Relaxed structures: P3121 GeO2(10-10) on P63mc AlN(11-20)

1 cell of GeO2(10-10) on 1 of AlN(11-20), with [1-210] along [0001]; the film is strained by +0.9% and −4.9% in the plane and +2.6% along its normal. The learned potential PET-MAD placed the film on the substrate, for up to three pairs of terminations. DFT then relaxed up to 6 Å on each side of the interface, with the rest of the substrate held and the rest of the film rigid, and the same atoms of each slab alone.

The interface (24 Al, 15 Ge, 24 N and 30 O atoms), relaxed in r2SCAN+rVV10:
93
Lattice="4.9718 0 0 0 5.3721 0 0 0 53.76" pbc="T T F"
N 3.107 0.896 6.734
N 0.623 4.478 6.735
Al 4.869 0.734 6.906
Al 2.385 4.64 6.903
Al 2.488 1.804 8.218
Al 0.001 3.568 8.217
N 0.591 1.79 8.255
N 3.077 3.582 8.253
N 3.063 0.905 9.811
Al 4.963 0.891 9.83
N 0.577 4.468 9.81
Al 2.478 4.482 9.829
N 0.582 1.79 11.363
Al 2.478 1.794 11.365
N 3.068 3.582 11.362
Al 4.963 3.579 11.365
N 3.066 0.895 12.912
Al 4.963 0.895 12.912
N 0.58 4.477 12.912
Al 2.478 4.477 12.912
N 0.58 1.791 14.462
Al 2.478 1.791 14.462
N 3.066 3.581 14.462
Al 4.963 3.581 14.462
N 3.066 0.895 16.013
Al 4.963 0.895 16.013
N 0.58 4.477 16.013
Al 2.478 4.477 16.013
N 0.58 1.791 17.564
Al 2.478 1.791 17.564
N 3.066 3.581 17.564
Al 4.963 3.581 17.564
N 3.068 0.895 19.111
Al 4.966 0.896 19.122
N 0.579 4.478 19.114
Al 2.474 4.477 19.107
N 3.062 3.579 20.649
N 0.587 1.796 20.683
Al 2.484 1.796 20.652
Al 4.957 3.59 20.676
Al 0.019 0.894 22.235
N 3.093 0.882 22.19
N 0.569 4.484 22.209
Al 2.452 4.476 22.185
Al 2.543 1.73 23.725
N 3.105 3.533 23.665
N 0.684 1.87 23.803
Al 0.066 3.687 23.91
O 1.065 4.834 24.883
O 3.355 0.684 25.068
Ge 2.736 4.276 25.385
Ge 4.954 1.443 25.486
O 4.334 3.141 25.717
O 0.65 1.208 27.042
O 2.491 4.277 27.131
Ge 1.735 0.225 27.983
O 2.992 1.359 28.402
O 0.849 4.982 29.343
O 0.306 2.268 29.765
Ge 3.605 1.84 29.946
Ge 1.119 3.652 30.443
O 2.786 3.211 30.66
O 3.374 0.521 31.052
O 0.487 4.102 31.998
Ge 4.401 0.066 32.379
O 0.483 1.406 32.759
O 3.377 4.978 33.707
O 2.784 2.288 34.102
Ge 1.117 1.847 34.316
Ge 3.605 3.652 34.82
O 0.3 3.211 35.037
O 0.888 0.521 35.429
O 2.973 4.102 36.375
Ge 1.915 0.066 36.756
O 2.969 1.406 37.136
O 0.891 4.978 38.084
O 0.298 2.288 38.479
Ge 3.603 1.847 38.693
Ge 1.119 3.652 39.197
O 2.786 3.211 39.414
O 3.374 0.521 39.806
O 0.494 4.109 40.753
Ge 4.383 0.048 41.136
O 0.395 1.427 41.575
O 3.32 4.933 42.421
O 2.683 2.251 43.092
Ge 0.996 1.832 43.152
Ge 3.506 3.694 43.628
O 0.178 3.186 43.878
O 0.834 0.421 44.173
O 2.952 4.251 45.186
Ge 1.785 0.092 45.613
O 1.611 0.858 47.025

The strained slab of P3121 GeO2(10-10) alone (15 Ge and 30 O atoms), relaxed in r2SCAN+rVV10:
45
Lattice="4.9718 0 0 0 5.3721 0 0 0 35.84" pbc="T T F"
O 3.938 4.553 6.941
O 3.479 1.853 7.555
Ge 4.394 0.452 8.089
Ge 3.121 3.45 8.107
O 0.925 1.044 8.654
O 1.524 3.881 8.656
O 3.705 4.695 9.415
Ge 1.901 0.016 9.76
O 2.865 1.509 10.256
O 1.058 5.018 11.233
O 0.258 2.314 11.592
Ge 3.571 1.839 11.813
Ge 1.116 3.651 12.316
O 2.783 3.21 12.533
O 3.371 0.519 12.925
O 0.484 4.101 13.871
Ge 4.398 0.064 14.253
O 0.48 1.404 14.632
O 3.374 4.977 15.581
O 2.782 2.286 15.975
Ge 1.114 1.845 16.189
Ge 3.602 3.651 16.693
O 0.297 3.21 16.91
O 0.885 0.519 17.302
O 2.97 4.101 18.248
Ge 1.912 0.064 18.63
O 2.966 1.404 19.009
O 0.888 4.977 19.957
O 0.296 2.286 20.352
Ge 3.6 1.845 20.566
Ge 1.116 3.651 21.07
O 2.783 3.21 21.287
O 3.371 0.519 21.679
O 0.491 4.108 22.627
Ge 4.38 0.046 23.009
O 0.392 1.425 23.449
O 3.317 4.931 24.294
Ge 0.994 1.83 25.025
O 2.681 2.249 24.966
Ge 3.503 3.692 25.501
O 0.176 3.184 25.752
O 0.831 0.42 26.046
O 2.949 4.25 27.059
Ge 1.782 0.09 27.486
O 1.608 0.856 28.899

The interface (24 Al, 15 Ge, 24 N and 30 O atoms), relaxed in r2SCAN+rVV10:
93
Lattice="4.9718 0 0 0 5.3721 0 0 0 53.76" pbc="T T F"
N 3.107 0.896 7.368
N 0.623 4.478 7.369
Al 4.869 0.734 7.539
Al 2.385 4.64 7.536
N 0.591 1.79 8.889
Al 2.488 1.804 8.851
Al 0.001 3.568 8.85
N 3.077 3.582 8.887
N 3.063 0.905 10.444
N 0.577 4.468 10.444
Al 4.963 0.891 10.463
Al 2.478 4.482 10.462
N 0.582 1.79 11.996
Al 2.478 1.794 11.998
N 3.068 3.582 11.996
Al 4.963 3.579 11.998
N 3.066 0.895 13.545
Al 4.963 0.895 13.545
N 0.58 4.477 13.545
Al 2.478 4.477 13.545
N 0.58 1.791 15.096
Al 2.478 1.791 15.096
N 3.066 3.581 15.096
Al 4.963 3.581 15.096
N 3.066 0.895 16.646
Al 4.963 0.895 16.646
N 0.58 4.477 16.646
Al 2.478 4.477 16.646
N 0.58 1.791 18.197
Al 2.478 1.791 18.197
N 3.066 3.581 18.197
Al 4.963 3.581 18.197
N 0.581 4.478 19.741
Al 2.476 4.479 19.74
N 3.066 0.9 19.762
Al 4.965 0.894 19.756
N 0.585 1.783 21.333
Al 2.492 1.796 21.329
N 3.066 3.582 21.26
Al 4.954 3.578 21.285
Al 4.96 0.847 22.845
N 0.591 4.461 22.825
N 3.075 0.875 22.905
Al 2.481 4.451 22.853
N 3.091 3.522 24.248
Al 4.88 3.567 24.324
Al 2.527 1.87 24.417
N 0.632 1.748 24.485
O 0.253 4.505 25.752
Ge 0.08 0.846 25.961
O 3.3 1.353 26.124
O 1.417 2.879 27.167
O 0.58 0.612 27.637
Ge 2.906 2.209 27.73
Ge 0.506 4.204 27.891
O 3.851 3.611 28.073
O 3.094 1.031 28.964
O 1.203 4.267 29.52
Ge 1.968 0.344 30.12
O 0.82 1.589 30.517
O 2.949 5.219 31.462
O 3.542 2.528 31.857
Ge 0.237 2.087 32.071
Ge 2.721 3.893 32.575
O 1.055 3.452 32.792
O 0.466 0.761 33.184
O 3.353 4.343 34.13
Ge 4.411 0.306 34.511
O 3.358 1.646 34.891
O 0.464 5.219 35.839
O 1.056 2.528 36.234
Ge 2.723 2.087 36.448
Ge 0.236 3.893 36.952
O 3.541 3.452 37.169
O 2.952 0.761 37.561
O 0.867 4.343 38.507
Ge 1.925 0.306 38.888
O 0.872 1.646 39.268
O 2.949 5.219 40.216
O 3.542 2.528 40.611
Ge 0.237 2.087 40.825
Ge 2.722 3.913 41.328
O 1.065 3.432 41.559
O 0.503 0.708 41.88
O 3.256 4.513 42.866
Ge 4.602 0.168 43.294
O 4.119 1.754 44.01
O 0.615 4.522 44.309
Ge 0.18 3.009 45.027
O 1.617 2.087 45.054
Ge 3.077 1.389 45.659
O 3.219 5.133 45.859
O 4.113 2.653 46.382

The strained slab of P3121 GeO2(10-10) alone (15 Ge and 30 O atoms), relaxed in r2SCAN+rVV10:
45
Lattice="4.9718 0 0 0 5.3721 0 0 0 33.6" pbc="T T F"
O 3.221 1.662 6.71
O 2.566 4.339 6.751
Ge 3.381 0.217 7.642
Ge 2.482 2.877 7.696
O 0.049 5.143 7.997
O 0.858 2.504 8.163
Ge 0.045 3.741 9.075
O 2.668 0.625 9.202
O 3.355 3.236 9.212
O 0.756 4.249 10.565
Ge 1.852 0.251 10.674
O 0.845 1.627 11.032
O 2.95 5.247 11.979
O 3.543 2.556 12.374
Ge 0.239 2.115 12.588
Ge 2.723 3.921 13.092
O 1.056 3.48 13.309
O 0.467 0.789 13.701
O 3.354 4.371 14.647
Ge 4.412 0.334 15.028
O 3.359 1.674 15.408
O 0.465 5.247 16.356
O 1.057 2.556 16.751
Ge 2.724 2.115 16.965
Ge 0.237 3.921 17.469
O 3.542 3.48 17.686
O 2.953 0.789 18.078
O 0.868 4.371 19.024
Ge 1.927 0.334 19.405
O 0.873 1.674 19.785
O 2.95 5.247 20.733
O 3.543 2.556 21.128
Ge 0.239 2.115 21.342
Ge 2.723 3.941 21.845
O 1.066 3.46 22.076
O 0.504 0.736 22.397
O 3.257 4.54 23.383
Ge 4.603 0.196 23.811
O 4.12 1.782 24.527
O 0.616 4.55 24.826
Ge 0.181 3.037 25.544
O 1.618 2.115 25.571
Ge 3.078 1.416 26.176
O 3.22 5.161 26.376
O 4.114 2.681 26.899
